Relaxed point defects in Nb3Ni (Pm-3n)

Each is one defect in a periodic cell, named by the atoms that it adds and removes. Nearby atoms may have rearranged, and its site needn't be the most stable one. Unless it was free, the lattice is the bulk crystal's, which may come from another functional.

One interstitial O atom (Nb12Ni4O), relaxed in r2SCAN with the lattice free:
17
Lattice="-0.0545 5.1508 -5.1512 5.0961 -0.0003 -5.0959 -0.0001 -5.0959 -5.0963" pbc="T T T"
Nb 3.718 0.024 -12.758
Nb 5.061 -2.445 -11.51
Nb 5.021 2.536 -11.547
Ni 5.011 0.033 -10.255
Nb 2.487 -1.236 -10.247
Nb 2.508 1.326 -10.245
Ni 0.076 -0.128 -10.094
Nb 5.019 2.558 -8.986
Nb 5.086 -2.518 -8.908
Nb 3.756 -0.018 -7.777
Ni 2.496 -2.547 -7.673
Nb 1.184 0.026 -7.683
Ni 2.432 2.613 -7.738
O 4.147 0.896 -6.024
Nb 2.466 -1.313 -5.084
Nb 2.394 1.288 -5.108
Nb 1.261 -0.041 -2.607

One interstitial B atom (BNb48Ni16), relaxed in r2SCAN with the lattice free:
65
Lattice="10.1669 0.073 0 0.0731 10.2192 0 0 0 10.108" pbc="T T T"
Ni 5.121 5.174 0.006
Nb 2.478 1.287 0.148
Nb 10.153 7.635 1.242
Nb 0.036 2.535 1.266
Nb 5.151 2.616 1.252
Nb 5.116 7.771 1.254
Nb 6.325 0.045 2.522
Nb 3.737 0.084 2.522
Nb 8.789 0.08 2.522
B 1.808 1.577 2.522
Ni 7.621 2.612 2.522
Ni 2.896 3.025 2.522
Nb 8.925 5.107 2.522
Nb 1.328 5.173 2.522
Nb 6.421 5.185 2.522
Nb 3.905 5.31 2.522
Ni 2.632 7.652 2.522
Ni 7.648 7.718 2.522
Nb 1.185 9.828 2.522
Nb 0.036 2.535 3.778
Nb 5.151 2.616 3.792
Nb 10.153 7.635 3.801
Nb 5.116 7.771 3.79
Nb 2.478 1.287 4.896
Ni 5.121 5.174 5.038
Nb 7.659 6.432 5.049
Ni 5.061 0.075 5.057
Nb 7.628 1.323 5.052
Nb 2.571 3.877 5.087
Nb 7.647 3.884 5.057
Ni 0.038 5.065 5.074
Nb 2.565 6.421 5.052
Nb 2.591 8.954 5.085
Nb 7.645 8.989 5.056
Ni 10.169 10.217 5.079
Nb 5.066 2.599 6.312
Nb 10.17 2.59 6.305
Nb 5.113 7.708 6.318
Nb 10.194 7.712 6.32
Nb 6.315 0.048 7.576
Nb 3.778 0.067 7.576
Ni 2.521 2.537 7.576
Ni 7.61 2.598 7.576
Nb 1.293 5.094 7.576
Nb 3.844 5.145 7.576
Nb 8.912 5.144 7.576
Nb 6.381 5.163 7.576
Ni 2.566 7.659 7.576
Ni 7.666 7.711 7.576
Nb 1.319 10.225 7.576
Nb 8.939 10.274 7.576
Nb 5.066 2.599 8.84
Nb 10.17 2.59 8.847
Nb 5.113 7.708 8.834
Nb 10.194 7.712 8.832
Ni 5.061 0.076 10.095
Nb 7.628 1.323 10.099
Nb 2.571 3.877 10.065
Nb 7.647 3.884 10.095
Ni 0.038 5.065 10.078
Nb 2.565 6.421 10.099
Nb 7.659 6.432 10.103
Nb 2.591 8.954 10.067
Nb 7.645 8.989 10.096
Ni 10.169 10.217 10.072
